Relaxed surfaces of GeHf2Te2 (P-3c1)

Miller indices refer to the conventional cell with roughly a = 10.3 Å, c = 20.5 Å. A slab's termination, or an adsorbate's site, needn't be the most stable one. Unless it was free, the lattice is the bulk crystal's, which may come from another functional.

A (0001) slab (14 Ge, 28 Hf and 28 Te atoms), relaxed in r2SCAN+D4:
70
Lattice="10.2585 0 0 -5.1292 8.8841 0 0 0 32.0751" pbc="T T F"
Te 4.397 0.846 7.497
Te 0.732 2.116 7.496
Te 7.327 3.385 7.497
Te 3.664 4.653 7.497
Te 0 5.923 7.498
Te -3.663 7.192 7.496
Te 2.931 8.46 7.496
Hf 2.198 0.424 9.293
Hf 8.792 1.692 9.293
Hf 5.129 2.961 9.298
Hf 1.465 4.228 9.295
Hf -2.2 5.501 9.295
Hf 4.397 6.768 9.293
Hf 0.735 8.038 9.295
Ge 0 0 10.841
Ge 6.596 1.27 10.845
Ge 2.931 2.537 10.845
Ge -0.737 3.809 10.843
Ge 5.86 5.077 10.845
Ge 2.199 6.342 10.843
Ge -1.462 7.618 10.843
Hf 4.403 0.848 12.395
Hf 0.728 2.12 12.387
Hf 7.323 3.389 12.395
Hf 3.662 4.647 12.395
Hf 0 5.923 12.387
Hf -3.657 7.194 12.387
Hf 2.929 8.454 12.387
Te 2.198 0.434 14.176
Te 8.784 1.686 14.176
Te 5.129 2.961 14.202
Te 1.458 4.231 14.194
Te -2.194 5.505 14.194
Te 4.406 6.764 14.176
Te 0.736 8.031 14.194
Te 5.865 0.853 17.881
Te -0.723 2.12 17.899
Te 2.935 3.379 17.881
Te 6.587 4.653 17.881
Te 0 5.923 17.873
Te 3.654 7.198 17.899
Te -2.932 8.45 17.899
Hf 8.059 0.43 19.688
Hf 1.472 1.69 19.688
Hf 5.129 2.961 19.688
Hf -1.467 4.237 19.681
Hf 2.194 5.495 19.681
Hf 5.857 6.764 19.688
Hf -0.727 8.036 19.681
Ge 0 0 21.234
Ge 3.667 1.266 21.232
Ge 7.328 2.542 21.232
Ge 0.731 3.807 21.231
Ge 4.392 5.075 21.232
Ge -2.198 6.347 21.231
Ge 1.467 7.614 21.231
Hf 5.864 0.846 22.78
Hf -0.732 2.116 22.782
Hf 2.93 3.383 22.78
Hf 6.594 4.656 22.78
Hf 0 5.923 22.777
Hf 3.663 7.192 22.782
Hf -2.931 8.46 22.782
Te 8.06 0.424 24.579
Te 1.466 1.692 24.579
Te 5.129 2.961 24.578
Te -1.466 4.232 24.578
Te 2.197 5.499 24.578
Te 5.861 6.768 24.579
Te -0.732 8.038 24.578
